Relaxed structures from a DFT study of RuO adsorbed on Ru(0001) precovered with 7.9 O per nm²

They can include metastable forms and reference structures, such as a clean host or a free molecule. Learned potentials proposed many of the starting structures, and made any amorphous part.

A slab (O9Ru65), relaxed in rev-vdW-DF2 with the first 32 atoms held:
74
Lattice="10.8425 0 0 -5.4212 9.3898 0 0 0 22.5" pbc="T T F"
Ru 0 1.565 6
Ru 2.711 1.565 6
Ru 5.421 1.565 6
Ru 8.132 1.565 6
Ru -1.355 3.912 6
Ru 1.355 3.912 6
Ru 4.066 3.912 6
Ru 6.777 3.912 6
Ru -2.711 6.26 6
Ru 0 6.26 6
Ru 2.711 6.26 6
Ru 5.421 6.26 6
Ru -4.066 8.607 6
Ru -1.355 8.607 6
Ru 1.355 8.607 6
Ru 4.066 8.607 6
Ru 1.355 0.783 8.138
Ru 4.066 0.783 8.138
Ru 6.777 0.783 8.138
Ru 9.487 0.783 8.138
Ru 0 3.13 8.138
Ru 2.711 3.13 8.138
Ru 5.421 3.13 8.138
Ru 8.132 3.13 8.138
Ru -1.355 5.477 8.138
Ru 1.355 5.477 8.138
Ru 4.066 5.477 8.138
Ru 6.777 5.477 8.138
Ru -2.711 7.825 8.138
Ru 0 7.825 8.138
Ru 2.711 7.825 8.138
Ru 5.421 7.825 8.138
Ru 2.716 1.537 10.249
Ru 0.008 1.56 10.243
Ru 0.002 6.276 10.248
Ru 5.418 1.593 10.297
Ru 8.134 1.577 10.32
Ru -1.356 3.913 10.26
Ru 1.338 3.93 10.282
Ru 4.083 3.9 10.268
Ru 6.773 3.9 10.252
Ru -2.695 6.261 10.313
Ru 2.68 6.274 10.276
Ru 5.447 6.27 10.259
Ru -4.069 8.596 10.258
Ru -1.343 8.605 10.273
Ru 1.344 8.596 10.275
Ru 4.074 8.594 10.252
Ru 2.666 3.087 12.308
Ru 4.051 5.541 12.317
Ru 1.367 0.819 12.44
Ru 4.059 0.848 12.382
Ru 6.787 0.841 12.377
Ru 9.485 0.798 12.443
Ru 0.02 3.097 12.404
Ru 8.089 3.109 12.422
Ru -1.315 5.498 12.416
Ru 6.78 5.518 12.372
Ru -2.723 7.791 12.428
Ru 2.753 7.825 12.408
Ru 5.369 3.101 12.47
Ru 1.476 5.409 12.482
Ru 0.017 7.815 12.471
Ru 5.434 7.753 12.451
O -1.368 3.909 13.616
O 6.732 3.981 13.635
O -1.38 8.7 13.618
O 1.404 8.711 13.615
O 0.022 1.59 13.689
O 0.106 6.183 13.661
O -4.046 8.568 13.651
O 4.077 8.562 13.661
Ru 3.602 4.135 14.245
O 3.674 4.064 15.918

A slab (O9Ru65), relaxed in rev-vdW-DF2 with the first 32 atoms held:
74
Lattice="10.8425 0 0 -5.4212 9.3898 0 0 0 22.5" pbc="T T F"
Ru 0 1.565 6
Ru 2.711 1.565 6
Ru 5.421 1.565 6
Ru 8.132 1.565 6
Ru -1.355 3.912 6
Ru 1.355 3.912 6
Ru 4.066 3.912 6
Ru 6.777 3.912 6
Ru -2.711 6.26 6
Ru 0 6.26 6
Ru 2.711 6.26 6
Ru 5.421 6.26 6
Ru -4.066 8.607 6
Ru -1.355 8.607 6
Ru 1.355 8.607 6
Ru 4.066 8.607 6
Ru 1.355 0.783 8.138
Ru 4.066 0.783 8.138
Ru 6.777 0.783 8.138
Ru 9.487 0.783 8.138
Ru 0 3.13 8.138
Ru 2.711 3.13 8.138
Ru 5.421 3.13 8.138
Ru 8.132 3.13 8.138
Ru -1.355 5.477 8.138
Ru 1.355 5.477 8.138
Ru 4.066 5.477 8.138
Ru 6.777 5.477 8.138
Ru -2.711 7.825 8.138
Ru 0 7.825 8.138
Ru 2.711 7.825 8.138
Ru 5.421 7.825 8.138
Ru 0.002 6.269 10.23
Ru 5.45 6.273 10.248
Ru 4.074 8.601 10.249
Ru 2.724 1.529 10.269
Ru 0.004 1.561 10.252
Ru 5.414 1.587 10.26
Ru 8.136 1.58 10.316
Ru -1.344 3.913 10.257
Ru 1.335 3.927 10.284
Ru 4.086 3.893 10.271
Ru 6.756 3.902 10.269
Ru -2.699 6.257 10.316
Ru 2.684 6.267 10.262
Ru -4.077 8.598 10.258
Ru -1.351 8.607 10.259
Ru 1.347 8.596 10.291
Ru 2.656 3.092 12.321
Ru 4.062 5.529 12.292
Ru 4.08 0.791 12.42
Ru 6.803 0.78 12.375
Ru 9.436 0.785 12.446
Ru 0.024 3.091 12.417
Ru 8.138 3.142 12.41
Ru -1.315 5.481 12.421
Ru 6.78 5.519 12.374
Ru -2.744 7.787 12.42
Ru 0.067 7.786 12.414
Ru 2.695 7.842 12.359
Ru 1.379 0.798 12.452
Ru 5.356 3.153 12.531
Ru 1.494 5.427 12.48
Ru 5.435 7.752 12.462
O -1.335 3.908 13.644
O 6.787 4.02 13.641
O 3.977 8.539 13.65
O -1.342 8.571 13.61
O 5.51 1.499 13.669
O 0.009 1.564 13.675
O 0.127 6.219 13.651
O -4.055 8.575 13.681
Ru 3.463 4.277 14.264
O 3.455 4.288 15.936

A slab (O9Ru65), relaxed in rev-vdW-DF2 with the first 32 atoms held:
74
Lattice="10.8425 0 0 -5.4212 9.3898 0 0 0 22.5" pbc="T T F"
Ru 0 1.565 6
Ru 2.711 1.565 6
Ru 5.421 1.565 6
Ru 8.132 1.565 6
Ru -1.355 3.912 6
Ru 1.355 3.912 6
Ru 4.066 3.912 6
Ru 6.777 3.912 6
Ru -2.711 6.26 6
Ru 0 6.26 6
Ru 2.711 6.26 6
Ru 5.421 6.26 6
Ru -4.066 8.607 6
Ru -1.355 8.607 6
Ru 1.355 8.607 6
Ru 4.066 8.607 6
Ru 1.355 0.783 8.138
Ru 4.066 0.783 8.138
Ru 6.777 0.783 8.138
Ru 9.487 0.783 8.138
Ru 0 3.13 8.138
Ru 2.711 3.13 8.138
Ru 5.421 3.13 8.138
Ru 8.132 3.13 8.138
Ru -1.355 5.477 8.138
Ru 1.355 5.477 8.138
Ru 4.066 5.477 8.138
Ru 6.777 5.477 8.138
Ru -2.711 7.825 8.138
Ru 0 7.825 8.138
Ru 2.711 7.825 8.138
Ru 5.421 7.825 8.138
Ru 2.714 1.522 10.239
Ru 0.016 1.556 10.244
Ru 1.338 3.935 10.244
Ru -0.006 6.255 10.248
Ru 5.446 6.268 10.231
Ru 5.433 1.56 10.266
Ru 8.113 1.559 10.27
Ru -1.36 3.929 10.3
Ru 4.072 3.924 10.27
Ru 6.745 3.922 10.323
Ru -2.707 6.243 10.267
Ru 2.706 6.252 10.295
Ru -4.069 8.619 10.253
Ru -1.343 8.588 10.313
Ru 1.35 8.619 10.272
Ru 4.079 8.624 10.309
Ru 2.65 3.08 12.296
Ru 1.419 0.773 12.425
Ru 4.025 0.759 12.369
Ru 9.495 0.797 12.413
Ru 0.021 3.15 12.351
Ru 8.113 3.188 12.382
Ru -1.344 5.412 12.425
Ru 1.472 5.377 12.446
Ru 4.066 5.557 12.376
Ru 0.025 7.799 12.427
Ru 2.754 7.829 12.374
Ru 5.382 7.843 12.447
Ru -2.677 7.858 12.45
Ru 6.763 0.782 12.481
Ru 5.358 3.162 12.458
Ru 6.792 5.422 12.466
O 0.045 1.645 13.615
O 5.296 1.566 13.65
O 8.155 1.681 13.63
O 0.078 6.158 13.613
O -2.661 6.235 13.664
O 5.403 6.253 13.677
O 1.441 8.526 13.659
O -4.052 8.632 13.677
Ru 3.385 4.106 14.269
O 3.322 3.998 15.936

A slab (O9Ru65), relaxed in rev-vdW-DF2 with the first 32 atoms held:
74
Lattice="10.8425 0 0 -5.4212 9.3898 0 0 0 22.5" pbc="T T F"
Ru 0 1.565 6
Ru 2.711 1.565 6
Ru 5.421 1.565 6
Ru 8.132 1.565 6
Ru -1.355 3.912 6
Ru 1.355 3.912 6
Ru 4.066 3.912 6
Ru 6.777 3.912 6
Ru -2.711 6.26 6
Ru 0 6.26 6
Ru 2.711 6.26 6
Ru 5.421 6.26 6
Ru -4.066 8.607 6
Ru -1.355 8.607 6
Ru 1.355 8.607 6
Ru 4.066 8.607 6
Ru 1.355 0.783 8.138
Ru 4.066 0.783 8.138
Ru 6.777 0.783 8.138
Ru 9.487 0.783 8.138
Ru 0 3.13 8.138
Ru 2.711 3.13 8.138
Ru 5.421 3.13 8.138
Ru 8.132 3.13 8.138
Ru -1.355 5.477 8.138
Ru 1.355 5.477 8.138
Ru 4.066 5.477 8.138
Ru 6.777 5.477 8.138
Ru -2.711 7.825 8.138
Ru 0 7.825 8.138
Ru 2.711 7.825 8.138
Ru 5.421 7.825 8.138
Ru -0.005 1.565 10.264
Ru 2.711 1.55 10.278
Ru 5.419 1.554 10.271
Ru 8.128 1.573 10.265
Ru -1.361 3.917 10.257
Ru 1.342 3.921 10.277
Ru 4.067 3.911 10.265
Ru 6.787 3.916 10.262
Ru -2.707 6.263 10.3
Ru -0.005 6.273 10.271
Ru 2.7 6.263 10.272
Ru 5.425 6.264 10.266
Ru -4.065 8.598 10.253
Ru -1.346 8.602 10.267
Ru 1.342 8.601 10.272
Ru 4.074 8.6 10.265
Ru 2.679 3.11 12.339
Ru 5.454 3.109 12.339
Ru 4.063 5.508 12.345
Ru 6.77 5.471 12.33
Ru 1.361 0.822 12.43
Ru 6.775 0.831 12.42
Ru 4.067 0.861 12.402
Ru 0.045 3.112 12.433
Ru 8.071 3.16 12.437
Ru 1.429 5.435 12.399
Ru -1.38 5.482 12.418
Ru -2.711 7.807 12.413
Ru 2.758 7.795 12.416
Ru 5.42 7.759 12.432
Ru 0.005 7.832 12.461
Ru 9.498 0.784 12.551
O -1.386 3.944 13.635
O 0.071 6.182 13.614
O -4.047 8.556 13.634
O 1.387 8.616 13.624
O -1.382 8.704 13.627
O 0.101 1.62 13.726
O 8.033 1.643 13.702
O 4.089 8.476 13.703
Ru 4.055 3.892 14.21
O 4.075 3.898 15.889
